Relaxed surfaces of Zr6ON2 (P-31m)

Miller indices refer to the conventional cell with roughly a = 5.7 Å, c = 5.2 Å. A slab's termination, or an adsorbate's site, needn't be the most stable one. Unless it was free, the lattice is the bulk crystal's, which may come from another functional.

A (11-21) slab (16 N, 8 O and 48 Zr atoms), relaxed in RPBE:
72
Lattice="7.7426 0 0 -2.9553 15.2006 0 0 0 25.0027" pbc="T T F"
O -2.847 15.108 8.003
Zr -1.274 13.83 8.508
Zr 0.217 6.19 8.577
N -1.156 11.644 8.616
N 0.902 14.14 8.624
Zr 3.7 1.163 8.728
Zr 5.815 3.791 8.687
N 0.302 4.026 8.658
N 2.346 6.507 8.657
Zr 2.172 8.763 8.689
Zr 4.361 11.338 8.732
Zr 0.488 1.79 8.983
Zr 4.543 6.694 9.016
Zr -0.905 9.446 9.021
Zr 3.136 14.374 8.983
Zr 2.558 4.262 9.079
Zr 1.079 11.884 9.059
O 4.158 2.944 10.014
O 2.69 10.557 9.996
Zr 5.808 1.59 11.02
Zr 0.107 4.137 11.05
Zr 4.324 9.202 11.028
Zr -1.352 11.755 11.043
Zr 0.744 14.284 11.041
Zr 2.217 6.702 11.053
N 0.327 1.865 11.218
N 4.5 6.927 11.216
N -1.154 9.465 11.225
N 3.016 14.522 11.227
Zr -0.98 7.184 11.401
Zr 2.563 2.108 11.507
Zr 4.679 4.67 11.502
Zr 1.092 9.725 11.502
Zr 3.203 12.284 11.505
Zr -2.459 14.796 11.503
O 0.604 5.877 12.503
O -0.86 13.481 12.5
Zr 0.136 2.049 13.496
Zr 2.203 4.562 13.499
Zr 4.283 7.074 13.497
Zr -1.348 9.633 13.501
Zr 2.808 14.688 13.5
Zr 0.724 12.174 13.602
N 2.372 2.293 13.785
N 4.471 4.836 13.776
N 0.898 9.893 13.778
N 2.987 12.431 13.787
Zr 5.269 12.656 13.95
Zr 2.592 0.021 13.953
Zr 4.634 2.568 13.983
Zr 6.743 5.074 13.962
Zr 1.095 7.603 13.96
Zr 3.162 10.156 13.974
O 6.284 1.213 14.989
O 4.796 8.801 15.006
Zr -1.335 7.474 15.944
Zr -2.814 15.096 15.924
Zr 2.211 2.367 16.02
Zr 4.35 4.984 16.02
Zr 0.648 9.912 15.981
Zr 2.943 12.664 15.987
N 2.397 0.131 16.345
Zr 4.627 0.366 16.316
Zr 6.742 2.995 16.275
Zr 3.125 8.021 16.27
Zr 5.314 10.595 16.314
N 5.141 12.851 16.346
N 6.585 5.218 16.378
N 0.9 7.714 16.387
Zr -0.474 13.168 16.426
Zr 1.018 5.528 16.494
O 2.591 4.25 16.999

A (11-21) slab with H added as an adsorbate (1 H, 16 N, 8 O and 48 Zr atoms), relaxed in RPBE with the first 37 atoms held:
73
Lattice="7.7426 0 0 -2.9553 15.2006 0 0 0 25.0027" pbc="T T F"
O -2.847 15.108 6.753
Zr 0.217 6.19 7.327
Zr -1.274 13.83 7.258
Zr 5.815 3.791 7.437
N 0.302 4.026 7.408
N 2.346 6.507 7.407
Zr 2.172 8.763 7.439
N -1.156 11.644 7.366
N 0.902 14.14 7.374
Zr 3.7 1.163 7.478
Zr 4.361 11.338 7.482
Zr 0.488 1.79 7.733
Zr 3.136 14.374 7.733
Zr 2.558 4.262 7.829
Zr 4.543 6.694 7.766
Zr -0.905 9.446 7.771
Zr 1.079 11.884 7.809
O 2.69 10.557 8.746
O 4.158 2.944 8.764
Zr 5.808 1.59 9.77
Zr 0.107 4.137 9.8
Zr 2.217 6.702 9.803
Zr 4.324 9.202 9.778
Zr -1.352 11.755 9.793
Zr 0.744 14.284 9.791
N 0.327 1.865 9.968
N 4.5 6.927 9.966
N -1.154 9.465 9.975
N 3.016 14.522 9.977
Zr -0.98 7.184 10.151
Zr 2.563 2.108 10.257
Zr 4.679 4.67 10.252
Zr 1.092 9.725 10.252
Zr 3.203 12.284 10.255
Zr -2.459 14.796 10.253
O 0.604 5.877 11.253
O -0.86 13.481 11.25
Zr 0.138 2.05 12.246
Zr 2.203 4.562 12.244
Zr 4.279 7.077 12.25
Zr -1.356 9.635 12.246
Zr 2.811 14.69 12.247
Zr 0.724 12.17 12.352
N 2.374 2.293 12.535
N 4.47 4.838 12.525
N 0.896 9.889 12.535
N 2.989 12.431 12.534
Zr 2.592 0.019 12.703
Zr 4.634 2.568 12.733
Zr 6.742 5.073 12.711
Zr 1.086 7.6 12.708
Zr 3.151 10.154 12.714
Zr 5.275 12.652 12.708
O 6.282 1.214 13.738
O 4.783 8.816 13.769
Zr -1.342 7.476 14.688
Zr 0.627 9.922 14.739
Zr 2.946 12.661 14.727
Zr -2.811 15.101 14.665
Zr 2.214 2.365 14.77
Zr 4.349 4.985 14.768
Zr 6.738 2.994 15.024
Zr 3.115 8.017 15.031
N 2.409 0.128 15.092
Zr 4.625 0.357 15.06
N 6.583 5.216 15.13
N 0.907 7.717 15.128
Zr 5.308 10.575 15.068
N 5.121 12.849 15.092
Zr 1.012 5.531 15.241
Zr -0.488 13.157 15.191
O 2.583 4.253 15.737
H -0.613 11.152 15.978

A (11-21) slab with H added as an adsorbate (1 H, 16 N, 8 O and 48 Zr atoms), relaxed in RPBE with the first 37 atoms held:
73
Lattice="7.7426 0 0 -2.9553 15.2006 0 0 0 25.0027" pbc="T T F"
O -2.847 15.108 6.753
Zr 0.217 6.19 7.327
Zr -1.274 13.83 7.258
Zr 5.815 3.791 7.437
N 0.302 4.026 7.408
N 2.346 6.507 7.407
Zr 2.172 8.763 7.439
N -1.156 11.644 7.366
N 0.902 14.14 7.374
Zr 3.7 1.163 7.478
Zr 4.361 11.338 7.482
Zr 0.488 1.79 7.733
Zr 3.136 14.374 7.733
Zr 2.558 4.262 7.829
Zr 4.543 6.694 7.766
Zr -0.905 9.446 7.771
Zr 1.079 11.884 7.809
O 2.69 10.557 8.746
O 4.158 2.944 8.764
Zr 5.808 1.59 9.77
Zr 0.107 4.137 9.8
Zr 2.217 6.702 9.803
Zr 4.324 9.202 9.778
Zr -1.352 11.755 9.793
Zr 0.744 14.284 9.791
N 0.327 1.865 9.968
N 4.5 6.927 9.966
N -1.154 9.465 9.975
N 3.016 14.522 9.977
Zr -0.98 7.184 10.151
Zr 2.563 2.108 10.257
Zr 4.679 4.67 10.252
Zr 1.092 9.725 10.252
Zr 3.203 12.284 10.255
Zr -2.459 14.796 10.253
O 0.604 5.877 11.253
O -0.86 13.481 11.25
Zr 0.134 2.048 12.246
Zr 2.198 4.558 12.24
Zr 2.811 14.687 12.249
Zr 4.283 7.074 12.259
Zr -1.344 9.634 12.257
Zr 0.729 12.176 12.348
N 2.372 2.29 12.536
N 4.468 4.833 12.523
N 0.906 9.891 12.515
N 2.996 12.426 12.526
Zr 2.589 0.017 12.705
Zr 4.633 2.564 12.734
Zr 6.743 5.074 12.716
Zr 1.099 7.606 12.709
Zr 3.166 10.151 12.724
Zr 5.27 12.65 12.698
O 6.283 1.209 13.74
O 4.807 8.797 13.677
Zr -1.365 7.504 14.726
Zr 0.664 9.915 14.723
Zr 2.94 12.647 14.729
Zr -2.816 15.089 14.675
Zr 2.205 2.363 14.767
Zr 4.345 4.988 14.763
Zr 6.738 2.994 15.026
N 2.397 0.122 15.097
Zr 4.625 0.358 15.062
N 6.577 5.222 15.135
N 0.911 7.73 15.135
Zr 3.152 8.062 15.079
Zr 5.282 10.562 15.104
N 5.146 12.827 15.089
Zr 1.008 5.551 15.226
Zr -0.478 13.154 15.178
O 2.582 4.259 15.729
H 4.951 8.67 16.131

A (11-21) slab with H added as an adsorbate (1 H, 16 N, 8 O and 48 Zr atoms), relaxed in RPBE with the first 37 atoms held:
73
Lattice="7.7426 0 0 -2.9553 15.2006 0 0 0 25.0027" pbc="T T F"
O -2.847 15.108 6.753
Zr 0.217 6.19 7.327
Zr -1.274 13.83 7.258
Zr 5.815 3.791 7.437
N 0.302 4.026 7.408
N 2.346 6.507 7.407
Zr 2.172 8.763 7.439
N -1.156 11.644 7.366
N 0.902 14.14 7.374
Zr 3.7 1.163 7.478
Zr 4.361 11.338 7.482
Zr 0.488 1.79 7.733
Zr 3.136 14.374 7.733
Zr 2.558 4.262 7.829
Zr 4.543 6.694 7.766
Zr -0.905 9.446 7.771
Zr 1.079 11.884 7.809
O 2.69 10.557 8.746
O 4.158 2.944 8.764
Zr 5.808 1.59 9.77
Zr 0.107 4.137 9.8
Zr 2.217 6.702 9.803
Zr 4.324 9.202 9.778
Zr -1.352 11.755 9.793
Zr 0.744 14.284 9.791
N 0.327 1.865 9.968
N 4.5 6.927 9.966
N -1.154 9.465 9.975
N 3.016 14.522 9.977
Zr -0.98 7.184 10.151
Zr 2.563 2.108 10.257
Zr 4.679 4.67 10.252
Zr 1.092 9.725 10.252
Zr 3.203 12.284 10.255
Zr -2.459 14.796 10.253
O 0.604 5.877 11.253
O -0.86 13.481 11.25
Zr 0.14 2.041 12.252
Zr 2.202 4.562 12.251
Zr 4.286 7.074 12.25
Zr -1.346 9.638 12.252
Zr 0.732 12.168 12.323
Zr 2.811 14.683 12.254
N 2.376 2.291 12.537
N 4.47 4.836 12.529
N 0.889 9.892 12.532
N 2.989 12.436 12.54
Zr 2.594 0.013 12.708
Zr 4.636 2.567 12.73
Zr 6.745 5.079 12.713
Zr 1.092 7.614 12.712
Zr 3.155 10.159 12.704
Zr 5.266 12.651 12.705
O 6.292 1.204 13.748
O 4.798 8.801 13.755
Zr -1.323 7.488 14.708
Zr -2.807 15.066 14.694
Zr 2.214 2.358 14.775
Zr 4.359 4.986 14.772
Zr 0.68 9.992 14.758
Zr 2.875 12.613 14.762
Zr 6.755 2.999 15.021
Zr 3.118 8.03 15.019
N 2.412 0.109 15.104
Zr 4.626 0.383 15.058
N 6.594 5.228 15.131
N 0.911 7.74 15.124
Zr 5.269 10.59 15.059
N 5.132 12.816 15.095
Zr 1.026 5.539 15.235
Zr -0.448 13.129 15.161
O 2.591 4.248 15.735
H 1.121 11.842 15.849
